Relaxed structures from a DFT study of one Cl2 molecule in organosilicate glass (SiCOH) with one methyl group to three Si (modelled as Si30C10O55H30)

They can include metastable forms, forms that only their symmetry keeps from distorting, and reference structures, such as a clean host or a free molecule. Many lattices were held, and may come from another functional. Learned potentials proposed many of the starting structures, and made any amorphous part.

A cell of the film with one added Cl2 (10 C, 2 Cl, 30 H, 55 O and 30 Si atoms), relaxed in r2SCAN+rVV10:
127
Lattice="12.0068 0.1741 -0.2064 0.1736 11.9403 -0.0098 -0.2065 -0.0116 12.2432" pbc="T T T"
H 2.785 0.541 0.032
O 8.976 1.928 -0.026
C 11.234 0.197 0.121
O 8.702 8.644 0.137
H 2.715 9.369 0.07
O 6.822 3.447 0.241
O 8.702 11.27 0.218
H 11.898 1.036 0.351
Si 8.419 3.381 0.419
O 6.444 10.009 0.35
Si 3.133 4.961 0.473
Si 9.516 0.55 0.643
H 11.794 11.241 0.609
Si 7.994 9.944 0.8
Si 4.99 9.553 0.904
O 3.474 6.274 1.344
O 2.485 3.868 1.478
Cl 10.649 7.325 1.676
O 5.25 8.146 1.681
O 8.804 3.68 1.948
O 4.519 10.626 2.043
O 9.405 0.7 2.265
H 1.63 0.92 2.268
O 4.369 2.235 2.269
Cl 0.504 6.6 2.321
Si 4.486 6.933 2.405
O 8.18 9.825 2.407
O 6.804 1.208 2.702
Si 2.944 2.93 2.715
O 5.603 5.866 2.88
H 11.649 9.311 2.975
C 1.654 1.67 3.066
H 0.657 2.114 3.143
Si 8.283 0.991 3.384
Si 5.378 1.597 3.362
H 11.297 4.188 3.481
Si 8.877 3.814 3.562
Si 4.763 10.716 3.641
O 3.628 7.456 3.67
C 11.797 9.981 3.823
H 0.556 10.541 3.752
H 10.43 5.655 3.926
Si 7.779 10.153 3.941
O 4.639 0.327 4.04
H 1.87 1.156 4.008
H 10.863 10.523 3.997
O 3.281 3.812 4.069
C 10.46 4.571 4.073
O 7.612 4.664 4.077
O 6.169 10.031 4.077
O 8.698 2.312 4.198
Si 6.385 5.654 4.285
O 8.321 11.634 4.337
O 3.558 9.993 4.429
O 5.567 2.635 4.587
O 6.969 7.046 4.812
H 11.105 2.076 4.883
Si 3.333 8.453 4.907
O 8.453 9.143 5.002
H 11.823 0.472 5.076
H 10.671 4.391 5.129
Si 4.484 3.699 5.171
O 5.298 5.084 5.356
O 1.815 8.289 5.385
Si 0.328 8.919 5.541
C 11.238 1.247 5.577
O 11.387 7.826 5.719
H 10.252 0.832 5.804
Si 7.812 7.922 5.86
O 4.333 8.126 6.117
O 3.929 3.244 6.609
O 9.01 7.107 6.564
O 0.327 9.998 6.768
O 1.575 2.17 6.934
Si 10.589 7.101 6.913
O 6.803 8.436 7.001
O 3.709 0.624 7.09
O 11.051 5.553 7.097
Si 0.097 1.593 7.301
Si 3.114 2.109 7.409
Si 5.233 8.62 7.372
O 5.039 10.222 7.62
O 11.323 2.979 7.861
O 2.507 10.554 8.143
Si 0.894 10.653 8.127
Si 3.95 11.296 8.098
O 0.268 0.272 8.275
Si 11.206 4.512 8.339
O 10.852 7.916 8.291
H 4.799 6.551 8.552
H 8.265 9.258 8.66
C 4.733 7.61 8.819
O 3.236 2.352 9.008
H 5.328 4.345 9.043
H 3.688 7.821 9.072
O 9.898 4.674 9.296
H 6.942 3.729 9.417
O 0.517 4.784 9.396
O 0.331 9.795 9.381
Si 11.648 8.561 9.553
O 4.309 11.885 9.571
H 5.348 7.776 9.708
C 8.024 9.458 9.705
C 6.105 4.314 9.815
H 6.944 9.35 9.831
H 8.267 10.504 9.92
H 6.464 5.333 9.991
O 0.762 7.313 10.249
Si 3.669 1.368 10.257
O 8.869 6.799 10.53
Si 9.699 5.425 10.728
Si 0.6 5.754 10.701
O 10.574 8.815 10.733
Si 8.993 8.396 10.839
H 1.452 0.54 10.902
O 4.921 2.033 11.032
H 3.527 10.222 11.142
O 11.197 5.75 11.288
H 3.626 8.46 11.289
H 11.241 11.949 11.274
C 2.255 1.097 11.395
Si 5.459 3.538 11.352
O 1.841 5.336 11.602
H 1.841 2.05 11.742
O 8.909 4.483 11.737
C 3.502 9.389 11.85
O 4.24 4.407 11.981

A cell of the film with one added Cl2 (10 C, 2 Cl, 30 H, 55 O and 30 Si atoms), relaxed in r2SCAN+rVV10:
127
Lattice="12.0068 0.1741 -0.2064 0.1736 11.9403 -0.0098 -0.2065 -0.0116 12.2432" pbc="T T T"
H 2.937 0.51 0.045
O 8.934 1.938 0.028
C 11.282 0.33 0.167
O 6.782 3.473 0.232
O 8.805 8.636 0.205
O 8.808 11.257 0.282
H 11.902 1.208 0.368
Si 3.126 4.916 0.45
O 6.549 10.014 0.41
Si 8.371 3.395 0.452
Si 9.549 0.591 0.698
H 11.894 11.408 0.673
Si 5.074 9.547 0.891
Si 8.097 9.931 0.866
O 3.583 6.209 1.285
Cl 1.04 8.181 1.305
O 2.468 3.851 1.481
O 5.301 8.121 1.641
O 8.709 3.696 1.992
O 4.552 10.602 2.024
O 9.435 0.742 2.321
H 1.67 0.894 2.281
O 4.387 2.253 2.275
Cl 0.416 6.662 2.414
Si 4.542 6.904 2.365
O 8.262 9.827 2.478
O 6.829 1.241 2.732
Si 2.95 2.927 2.719
O 5.655 5.845 2.875
C 1.687 1.643 3.08
H 11.127 9.196 3.13
H 0.682 2.066 3.168
Si 8.299 1.02 3.429
Si 5.388 1.608 3.372
H 11.28 4.185 3.351
H 0.295 10.334 3.547
Si 8.87 3.838 3.595
O 3.668 7.443 3.613
Si 4.782 10.71 3.622
H 10.423 5.689 3.729
C 11.554 9.893 3.854
O 4.647 0.324 4.018
H 1.923 1.13 4.018
C 10.486 4.62 3.969
Si 7.802 10.173 3.989
O 3.277 3.82 4.067
O 6.19 10.041 4.072
O 8.714 2.342 4.248
O 7.646 4.696 4.183
H 10.758 10.56 4.195
Si 6.392 5.67 4.307
O 3.573 9.982 4.397
O 8.325 11.664 4.38
O 5.557 2.641 4.607
O 6.948 7.087 4.798
Si 3.318 8.435 4.839
H 11.11 2.1 4.883
H 10.774 4.536 5.018
H 11.865 0.508 5.054
O 8.434 9.178 5.091
Si 4.473 3.713 5.175
O 1.774 8.283 5.233
O 5.285 5.101 5.358
Si 0.285 8.866 5.508
C 11.253 1.259 5.562
O 11.41 7.744 5.749
H 10.275 0.817 5.767
Si 7.783 7.922 5.888
O 4.268 8.095 6.089
O 3.903 3.262 6.61
O 8.985 7.081 6.557
O 0.351 9.954 6.727
Si 10.559 7.053 6.926
O 3.657 0.633 7.041
O 1.542 2.211 6.979
O 6.748 8.37 7.033
O 10.993 5.499 7.128
Si 0.076 1.587 7.313
Si 5.169 8.602 7.342
Si 3.092 2.121 7.408
O 5.014 10.221 7.511
O 11.269 2.934 7.902
Si 3.941 11.292 8.029
O 2.506 10.542 8.124
Si 0.893 10.623 8.09
O 0.256 0.237 8.244
O 10.807 7.888 8.291
Si 11.157 4.469 8.38
H 4.646 6.586 8.569
H 8.223 9.264 8.73
C 4.62 7.653 8.813
O 3.258 2.329 9.006
H 5.348 4.362 9.01
H 3.585 7.909 9.065
O 9.86 4.648 9.348
O 0.326 9.762 9.34
H 6.977 3.808 9.41
O 0.471 4.742 9.435
Si 11.63 8.539 9.53
O 4.358 11.861 9.494
H 5.242 7.813 9.698
C 6.106 4.347 9.8
C 7.976 9.439 9.778
H 6.904 9.266 9.904
H 6.416 5.377 10.005
H 8.161 10.494 10.005
Si 3.736 1.326 10.222
O 0.745 7.286 10.211
O 8.845 6.802 10.556
Si 0.567 5.746 10.716
O 10.574 8.816 10.715
Si 9.67 5.428 10.767
Si 9 8.393 10.883
H 3.994 9.994 10.884
H 1.559 0.456 10.951
O 5.021 1.98 10.952
Si 5.456 3.511 11.303
O 11.166 5.78 11.318
H 11.285 12.056 11.324
C 2.365 1.039 11.408
H 3.464 8.403 11.471
O 1.8 5.348 11.635
H 1.943 1.99 11.75
O 8.896 4.497 11.797
C 3.652 9.441 11.761
O 4.154 4.282 11.888
H 2.695 9.876 12.069

A cell of the film with one added Cl2 (10 C, 2 Cl, 30 H, 55 O and 30 Si atoms), relaxed in r2SCAN+rVV10:
127
Lattice="12.0068 0.1741 -0.2064 0.1736 11.9403 -0.0098 -0.2065 -0.0116 12.2432" pbc="T T T"
H 2.873 0.586 0.063
O 8.688 1.817 0.101
C 11.3 0.732 0.162
O 6.757 3.608 0.238
H 11.686 1.749 0.288
O 8.791 8.532 0.295
Si 3.142 5.029 0.42
O 9.09 11.121 0.362
Si 8.322 3.349 0.472
O 6.694 10.138 0.552
Si 9.572 0.615 0.75
Cl 0.317 9.01 0.687
H 12.136 11.984 0.682
Si 5.208 9.58 0.879
Si 8.234 9.894 0.972
O 3.571 6.34 1.249
O 2.534 3.946 1.461
O 5.413 8.139 1.614
Cl 1.875 9.674 1.738
O 8.699 3.672 1.997
O 4.552 10.583 1.998
H 1.671 0.972 2.155
O 4.42 2.292 2.222
Si 4.582 6.961 2.333
O 9.465 0.748 2.375
O 8.377 9.784 2.583
O 6.852 1.226 2.708
Si 2.984 2.97 2.67
O 5.634 5.841 2.85
C 1.701 1.693 2.978
H 0.703 2.128 3.08
H 11.146 9.229 3.153
Si 5.409 1.627 3.319
H 11.293 4.086 3.401
Si 8.305 1.034 3.457
Si 8.867 3.851 3.597
H 10.512 5.647 3.65
O 3.738 7.511 3.593
Si 4.786 10.737 3.596
H 0.13 10.488 3.685
H 1.927 1.145 3.899
C 11.476 9.919 3.934
O 4.633 0.358 3.959
C 10.5 4.596 3.959
O 6.197 10.079 4.038
Si 7.812 10.189 4.045
O 3.296 3.803 4.059
O 7.66 4.75 4.162
O 8.684 2.367 4.274
Si 6.375 5.684 4.285
H 10.601 10.448 4.318
O 3.578 10.028 4.392
O 8.316 11.689 4.423
O 5.6 2.651 4.555
O 6.892 7.122 4.774
Si 3.313 8.475 4.813
H 11.139 2.095 4.857
H 11.887 0.501 5.03
H 10.751 4.561 5.021
O 1.755 8.288 5.137
Si 4.499 3.687 5.156
O 8.365 9.216 5.204
O 5.288 5.089 5.348
C 11.277 1.254 5.536
Si 0.292 8.876 5.523
H 10.296 0.814 5.74
O 11.416 7.757 5.774
Si 7.726 7.902 5.91
O 4.212 8.136 6.099
O 8.953 7.034 6.498
O 3.956 3.166 6.579
O 0.453 9.933 6.757
Si 10.52 7.05 6.905
O 1.582 2.157 6.967
O 3.666 0.537 7.113
O 10.996 5.511 7.122
O 6.688 8.274 7.083
Si 0.096 1.576 7.292
Si 3.13 2.055 7.407
Si 5.107 8.513 7.398
O 4.971 10.113 7.705
O 11.303 2.944 7.862
O 0.23 0.238 8.244
Si 0.871 10.623 8.152
Si 3.934 11.245 8.171
O 10.683 7.9 8.275
O 2.475 10.548 8.336
Si 11.171 4.468 8.359
H 4.462 6.407 8.374
C 4.521 7.43 8.761
H 8.06 9.16 8.839
H 5.402 4.309 8.947
O 3.292 2.33 8.996
H 3.514 7.723 9.078
O 9.869 4.63 9.325
H 6.998 3.715 9.41
O 0.478 4.737 9.428
O 0.178 9.781 9.352
Si 11.521 8.533 9.509
H 5.168 7.417 9.64
O 4.396 11.889 9.588
C 6.146 4.315 9.749
H 6.498 5.342 9.89
C 7.798 9.275 9.892
H 6.748 8.995 10.005
O 0.661 7.294 10.153
H 7.886 10.334 10.157
Si 3.737 1.369 10.259
Si 0.545 5.761 10.694
O 8.771 6.675 10.65
O 10.456 8.732 10.71
H 4.599 9.411 10.724
Si 9.675 5.338 10.779
H 1.538 0.505 10.935
O 4.983 2.059 11.02
Si 8.899 8.271 10.956
H 11.137 0.473 11.338
Si 5.449 3.596 11.291
O 11.159 5.757 11.311
C 2.329 1.099 11.405
H 3.299 10.302 11.504
O 1.79 5.434 11.622
H 3.349 8.541 11.641
C 3.966 9.445 11.614
H 1.89 2.053 11.717
O 8.993 4.309 11.78
O 4.171 4.44 11.825

A cell of the film with one added Cl2 (10 C, 2 Cl, 30 H, 55 O and 30 Si atoms), relaxed in r2SCAN+rVV10:
127
Lattice="12.0068 0.1741 -0.2064 0.1736 11.9403 -0.0098 -0.2065 -0.0116 12.2432" pbc="T T T"
O 7.944 11.475 -0.101
Si 8.861 0.736 0.072
O 6.239 9.568 0.082
H 3.021 0.22 0.16
Si 8.001 3.676 0.302
H 2.504 9.091 0.311
O 6.397 3.842 0.381
Si 7.745 9.981 0.49
Si 2.81 4.799 0.813
Si 4.881 9.309 0.92
Cl 11.936 2.087 1.211
O 3.549 6.065 1.476
Cl 0.298 11.898 1.642
O 9.144 0.753 1.684
O 8.677 3.868 1.746
O 5.184 8.021 1.867
O 2.229 3.879 2.016
O 4.685 10.562 1.959
O 8.04 9.885 2.081
O 4.335 2.409 2.561
Si 4.503 6.748 2.572
O 6.784 1.384 2.776
Si 8.352 1.016 3.064
O 5.672 5.751 3.073
H 1.839 0.857 3.243
Si 2.951 3.036 3.198
H 11.381 4.31 3.162
H 0.173 8.712 3.247
Si 8.976 3.837 3.341
Si 5.382 1.641 3.534
H 10.45 5.777 3.48
Si 4.908 10.654 3.563
C 10.537 4.714 3.731
Si 7.916 10.149 3.667
H 0.917 10.251 3.737
O 9.041 2.268 3.811
O 3.619 7.243 3.833
H 11.195 10.145 3.816
C 1.915 1.711 3.916
O 4.697 0.255 3.997
C 0.173 9.496 4.013
O 6.341 10.054 4.037
O 8.553 11.617 3.973
O 7.717 4.482 4.122
H 0.912 2.063 4.16
O 3.732 9.851 4.32
O 3.429 4.036 4.412
Si 6.565 5.553 4.412
O 8.693 9.078 4.605
H 2.381 1.35 4.837
H 10.78 4.644 4.796
O 7.238 6.941 4.828
O 5.533 2.519 4.892
Si 3.564 8.375 4.983
H 11.711 0.545 5.203
H 10.982 2.159 5.168
Si 4.623 3.738 5.482
O 5.595 5.025 5.613
Si 8.106 7.99 5.673
O 2.148 8.313 5.721
Si 0.61 8.81 5.656
C 11.191 1.297 5.803
O 11.749 7.652 5.787
H 10.224 0.874 6.098
O 4.724 8.126 6.056
O 9.288 7.229 6.468
O 7.161 8.725 6.75
O 0.418 9.967 6.801
O 3.994 3.35 6.918
Si 10.819 7.021 6.937
O 3.764 0.723 7.134
O 1.596 2.248 7.122
O 11.136 5.441 7.193
Si 5.613 8.786 7.242
O 5.233 10.363 7.432
Si 0.149 1.583 7.49
Si 3.139 2.157 7.597
Si 4.106 11.329 8.041
O 11.348 2.905 8.13
O 2.688 10.536 8.063
Si 1.074 10.601 8.141
O 11.104 7.828 8.309
H 8.565 9.529 8.346
O 0.417 0.204 8.363
Si 11.174 4.464 8.508
H 5.563 6.777 8.569
C 5.289 7.817 8.761
H 4.214 7.839 8.978
O 3.207 2.23 9.211
H 4.6 4.621 9.316
O 9.776 4.706 9.312
O 0.633 9.673 9.397
H 7.211 9.828 9.443
C 8.299 9.767 9.375
H 6.297 4.141 9.464
O 4.49 11.812 9.55
H 5.826 8.157 9.65
Si 11.828 8.513 9.588
H 8.683 10.764 9.604
O 0.386 4.74 9.707
C 5.443 4.56 10.009
H 9.583 0.509 10.138
O 8.787 7.026 10.23
H 5.717 5.571 10.325
Si 3.76 1.192 10.368
O 0.779 7.232 10.501
Si 9.432 5.595 10.635
Si 9.056 8.605 10.569
O 10.662 8.899 10.625
Si 0.37 5.734 11
H 1.64 0.128 11.069
C 10.03 0.401 11.134
O 4.963 1.961 11.142
H 10.832 1.138 11.185
H 10.631 11.339 11.194
H 3.239 9.839 11.257
O 10.858 5.877 11.386
C 2.417 0.744 11.534
Si 5.049 3.556 11.494
H 3.337 8.094 11.524
O 8.414 4.79 11.566
H 1.947 1.663 11.901
O 8.086 2.196 11.933
C 3.257 9.063 12.028
O 3.607 3.973 12.113
O 8.547 8.903 12.076
O 1.368 5.282 12.157

A cell of the film with one added Cl2 (10 C, 2 Cl, 30 H, 55 O and 30 Si atoms), relaxed in r2SCAN+rVV10:
127
Lattice="12.0068 0.1741 -0.2064 0.1736 11.9403 -0.0098 -0.2065 -0.0116 12.2432" pbc="T T T"
H 11.415 11.36 -0.128
O 8.796 8.803 -0.045
O 8.166 11.394 0.009
H 2.812 0.386 0.145
O 6.319 9.625 0.171
Si 9.114 0.61 0.268
Si 8.161 3.538 0.316
O 6.553 3.637 0.296
H 2.562 9.193 0.294
Cl 11.525 3.619 0.365
Si 7.844 9.928 0.608
Si 2.924 4.824 0.694
Si 4.92 9.356 0.937
O 3.508 6.097 1.482
Cl 11.84 2.09 1.576
O 2.349 3.786 1.807
O 8.689 3.792 1.81
O 5.177 8.035 1.848
O 9.261 0.642 1.896
O 4.685 10.578 2.002
O 8.105 9.84 2.207
O 4.4 2.314 2.47
Si 4.492 6.768 2.556
O 6.825 1.304 2.765
Si 2.999 2.958 3.041
O 5.66 5.747 3.013
H 11.872 8.972 2.976
H 1.812 0.789 3.098
Si 8.366 0.97 3.192
H 11.37 4.282 3.287
Si 8.954 3.814 3.408
Si 5.422 1.597 3.503
H 10.422 5.751 3.541
H 0.733 10.286 3.611
Si 4.899 10.64 3.608
C 11.98 9.746 3.743
C 1.984 1.618 3.79
C 10.508 4.694 3.818
O 3.644 7.258 3.84
Si 7.898 10.121 3.784
H 11.027 10.279 3.826
O 8.971 2.263 3.939
O 4.742 0.239 4.049
O 7.695 4.517 4.135
O 6.31 9.993 4.082
O 8.497 11.595 4.134
H 1.032 1.987 4.168
O 3.419 3.965 4.275
Si 6.516 5.564 4.378
O 3.697 9.867 4.353
H 2.543 1.214 4.642
O 5.561 2.536 4.819
O 7.14 6.97 4.813
O 8.643 9.073 4.768
H 10.713 4.649 4.892
H 11.048 2.14 5.042
Si 3.474 8.384 4.984
H 11.732 0.508 5.147
Si 4.59 3.718 5.384
O 5.513 5.035 5.547
O 1.99 8.311 5.57
Si 0.464 8.848 5.563
C 11.205 1.289 5.704
O 11.578 7.709 5.716
Si 7.999 7.944 5.753
H 10.218 0.899 5.971
O 4.537 8.127 6.154
O 9.169 7.14 6.522
O 0.323 9.986 6.734
O 3.962 3.321 6.816
O 7.025 8.606 6.85
Si 10.734 7.029 6.903
O 1.588 2.216 7.029
O 3.757 0.696 7.126
O 11.132 5.464 7.131
Si 5.477 8.73 7.33
Si 0.133 1.582 7.404
Si 3.121 2.143 7.531
O 5.182 10.326 7.528
O 11.347 2.92 8.031
O 2.607 10.51 7.965
Si 4.021 11.304 8.046
Si 0.996 10.607 8.069
O 0.371 0.217 8.302
O 11.028 7.843 8.27
Si 11.197 4.473 8.43
H 8.408 9.44 8.469
H 5.253 6.715 8.645
C 5.105 7.778 8.851
O 3.176 2.271 9.144
H 4.048 7.918 9.108
H 4.91 4.44 9.154
O 9.818 4.702 9.271
O 0.539 9.706 9.337
H 6.538 3.79 9.388
Si 11.776 8.524 9.535
C 8.199 9.689 9.51
O 0.441 4.747 9.59
H 7.115 9.725 9.642
O 4.29 11.792 9.576
H 5.709 8.051 9.72
H 8.569 10.7 9.702
C 5.728 4.347 9.874
H 6.109 5.345 10.11
Si 3.636 1.23 10.34
O 8.794 6.958 10.307
O 0.795 7.261 10.378
Si 9.499 5.539 10.63
O 10.646 8.857 10.628
H 10.328 11.631 10.619
Si 9.044 8.538 10.661
Si 0.466 5.747 10.874
H 1.458 0.303 11.03
O 4.889 1.911 11.112
O 10.964 5.852 11.314
H 3.313 9.972 11.268
H 11.057 1.012 11.364
Si 5.191 3.49 11.408
C 2.248 0.901 11.496
H 3.381 8.215 11.476
C 10.432 0.146 11.585
O 8.563 4.673 11.591
H 1.805 1.848 11.826
O 8.384 2.058 12.023
O 3.83 4.14 12.007
O 1.535 5.327 11.976
C 3.316 9.168 12.011

A cell of the film with one added Cl2 (10 C, 2 Cl, 30 H, 55 O and 30 Si atoms), relaxed in r2SCAN+rVV10:
127
Lattice="11.9281 0.253 0.5191 0.2599 12.0237 -0.0703 0.5195 -0.0606 11.5323" pbc="T T T"
C 0.622 9.757 0.444
Si 4.725 11.117 0.413
O 6.245 11.678 0.378
O 1.073 1.054 0.602
H 11.832 10.756 0.605
H 12.127 9.015 0.787
O 3.502 0.201 1.118
O 8.548 7.321 1.131
H 6.956 4.512 1.179
Si 9.028 5.775 1.207
O 5.2 7.227 1.194
O 4.654 9.78 1.303
O 4.307 3.009 1.354
O 12.01 3.718 1.412
Si 11.948 5.326 1.641
Si 8.202 8.81 1.614
Si 2.09 0.623 1.777
C 7.762 4.65 1.907
O 10.436 5.736 2.032
H 8.198 3.664 2.1
Si 5.277 8.539 2.13
Si 1.005 9.972 2.231
O 0.999 5.505 2.312
H 10.023 0.509 2.351
O 6.833 8.816 2.492
O 9.385 9.441 2.49
O 1.713 11.421 2.531
O 2.01 8.808 2.722
O 2.386 1.866 2.768
Si 3.652 2.893 2.834
H 7.326 5.024 2.838
H 8.398 0.401 3.019
C 9.453 0.202 3.231
H 6.146 11.54 3.2
O 3.13 4.334 3.306
O 4.461 8.278 3.485
Si 10.009 10.466 3.588
Si 1.854 5.273 3.678
O 11.603 10.158 3.681
H 4.473 11.299 3.731
O 4.768 2.35 3.846
Si 2.892 8.228 3.955
H 9.755 0.834 4.074
C 5.48 11.566 4.069
O 2.445 6.69 4.19
H 7.588 1.812 4.664
H 0.42 3.55 4.681
Cl 8.343 6.977 4.759
H 5.816 10.793 4.77
Si 5.24 1.212 4.922
C 0.851 4.502 5.011
O 9.355 10.125 5.028
H 5.207 6.347 5.077
H 6.071 4.823 5.343
H 2.851 10.283 5.281
Cl 9.011 5.236 5.438
C 6.914 1.709 5.52
H 4.312 4.873 5.463
C 2.751 9.213 5.494
H 0.401 0.528 5.605
C 5.225 5.434 5.678
H 11.961 5.409 5.845
H 1.477 4.301 5.888
H 6.895 2.675 6.031
H 1.806 9.057 6.023
O 4.134 1.212 6.145
H 7.352 0.978 6.208
H 11.67 8.613 6.174
H 3.561 8.935 6.175
Si 9.7 9.979 6.604
C 0.46 0.59 6.698
H 10.357 7.633 6.837
C 10.868 8.597 6.92
H 0.896 1.556 6.961
H 1.402 11.83 6.972
O 10.262 11.384 7.18
O 8.253 9.719 7.298
Si 5.356 5.779 7.462
Si 3.976 1.315 7.735
O 9.784 1.948 7.714
O 6.817 6.417 7.836
H 11.318 8.652 7.917
Si 10.727 0.618 7.951
O 4.196 6.817 7.956
O 2.853 2.429 8.101
O 5.858 10.451 8.062
O 5.199 4.395 8.332
O 3.74 11.923 8.294
O 5.393 1.763 8.402
O 7.583 3.285 8.397
Si 7.312 9.945 8.562
O 9.976 4.364 8.743
O 3.53 9.29 8.68
Si 9.127 2.987 8.763
Si 6.063 3.15 8.912
Si 4.459 10.6 8.874
O 1.989 4.697 9.076
Si 3.523 7.728 9.11
O 9.034 6.768 9.247
Si 7.438 6.989 9.216
O 1.981 7.289 9.344
Si 2.325 3.162 9.432
O 7.099 8.557 9.359
O 11.62 6.293 9.518
O 10.783 0.396 9.585
O 7.951 11.005 9.611
Si 10.136 5.669 9.69
Si 1.154 5.946 9.691
O 0.976 2.443 9.975
O 9.155 2.339 10.25
O 4.758 10.745 10.447
O 6.006 3.175 10.536
O 6.706 6.256 10.468
O 4.369 7.565 10.485
O 3.391 3.023 10.645
Si 10.028 1.109 10.836
O 9.903 5.227 11.22
Si 8.132 11.084 11.22
O 1 5.767 11.29
Si 5.337 6.555 11.298
Si 4.705 3.571 11.419
H 2.046 9.782 11.362
Si 0.584 2.078 11.509
O 4.554 5.172 11.526
O 9.328 12.104 11.549
O 8.495 9.628 11.805
O 11.049 1.66 11.958

A cell of the film with one added Cl2 (10 C, 2 Cl, 30 H, 55 O and 30 Si atoms), relaxed in r2SCAN+rVV10:
127
Lattice="11.9281 0.253 0.5191 0.2599 12.0237 -0.0703 0.5195 -0.0606 11.5323" pbc="T T T"
Si 4.695 11.119 0.39
O 6.216 11.679 0.374
Si 11.952 2.406 0.52
C 0.639 9.783 0.45
O 1.012 1.065 0.649
H 11.867 10.793 0.601
H 12.127 9.049 0.792
O 3.458 0.204 1.071
O 8.53 7.345 1.102
Si 9.008 5.801 1.211
O 5.178 7.23 1.185
O 4.364 2.99 1.336
O 4.612 9.781 1.279
O 11.958 3.733 1.435
H 6.808 4.79 1.365
Si 8.186 8.83 1.596
Si 11.929 5.34 1.677
Si 2.076 0.636 1.782
H 8.041 3.693 1.995
C 7.721 4.739 1.967
O 10.419 5.789 2.028
Si 5.256 8.553 2.108
Si 1.002 9.992 2.243
H 10.031 0.517 2.33
O 0.946 5.475 2.39
O 6.809 8.842 2.456
O 9.372 9.44 2.484
O 1.721 11.436 2.558
O 1.989 8.816 2.739
O 2.414 1.884 2.753
Si 3.689 2.905 2.809
H 8.393 0.417 2.968
H 7.473 5.053 2.985
C 9.442 0.208 3.196
O 3.172 4.363 3.235
H 6.063 11.519 3.19
O 4.452 8.299 3.472
Si 9.993 10.477 3.571
Si 1.893 5.26 3.698
O 11.588 10.18 3.673
H 4.373 11.336 3.696
O 4.787 2.372 3.846
Si 2.89 8.236 3.957
C 5.384 11.565 4.049
H 9.732 0.825 4.055
O 2.463 6.693 4.184
Cl 9.883 3.501 4.455
H 7.587 1.632 4.695
H 5.682 10.777 4.75
Si 5.203 1.202 4.917
H 0.748 3.427 4.87
O 9.342 10.164 5.017
C 1.042 4.452 5.111
H 5.345 6.419 5.07
H 6.122 4.848 5.334
H 2.8 10.284 5.293
H 4.364 4.979 5.366
C 6.888 1.613 5.536
Cl 9.065 4.946 5.54
C 2.755 9.21 5.505
H 0.405 0.557 5.622
C 5.29 5.488 5.644
H 12.076 5.253 5.946
H 6.93 2.598 6.008
H 1.726 4.411 5.968
O 4.084 1.241 6.129
H 1.837 9.011 6.064
H 11.673 8.621 6.166
H 3.598 8.966 6.157
H 7.257 0.88 6.261
H 10.29 7.619 6.614
Si 9.694 9.983 6.586
C 0.462 0.608 6.716
C 10.816 8.552 6.845
H 0.884 1.577 6.991
H 1.414 11.852 6.983
O 10.298 11.356 7.195
O 8.251 9.736 7.291
Si 5.373 5.79 7.44
Si 3.954 1.317 7.722
O 9.776 1.934 7.705
O 6.841 6.414 7.828
O 4.207 6.82 7.938
H 11.187 8.482 7.872
Si 10.729 0.614 7.959
O 5.845 10.425 8.039
O 2.836 2.421 8.124
O 5.199 4.394 8.285
O 3.733 11.913 8.266
O 5.381 1.762 8.373
O 7.578 3.286 8.354
Si 7.305 9.948 8.551
Si 9.117 2.985 8.74
O 3.514 9.281 8.667
O 9.979 4.354 8.754
Si 4.448 10.59 8.849
Si 6.06 3.149 8.871
O 1.999 4.69 9.119
Si 3.52 7.718 9.095
Si 7.45 6.989 9.216
O 9.045 6.76 9.255
O 1.982 7.275 9.344
O 7.114 8.557 9.35
Si 2.322 3.15 9.462
O 10.77 0.403 9.596
O 11.621 6.27 9.574
O 7.919 11.022 9.6
Si 10.132 5.65 9.712
Si 1.163 5.937 9.733
O 0.968 2.443 10.006
O 9.121 2.34 10.228
O 4.753 10.742 10.418
O 6.01 3.176 10.494
O 6.706 6.259 10.462
O 4.367 7.555 10.469
O 3.397 2.997 10.665
Si 9.999 1.125 10.831
O 9.864 5.207 11.238
Si 8.105 11.101 11.21
O 1.032 5.777 11.338
Si 5.333 6.55 11.288
Si 4.726 3.558 11.405
H 2.071 9.789 11.378
O 4.564 5.158 11.516
O 9.292 12.128 11.544
O 8.494 9.65 11.787
O 11.006 1.687 11.96
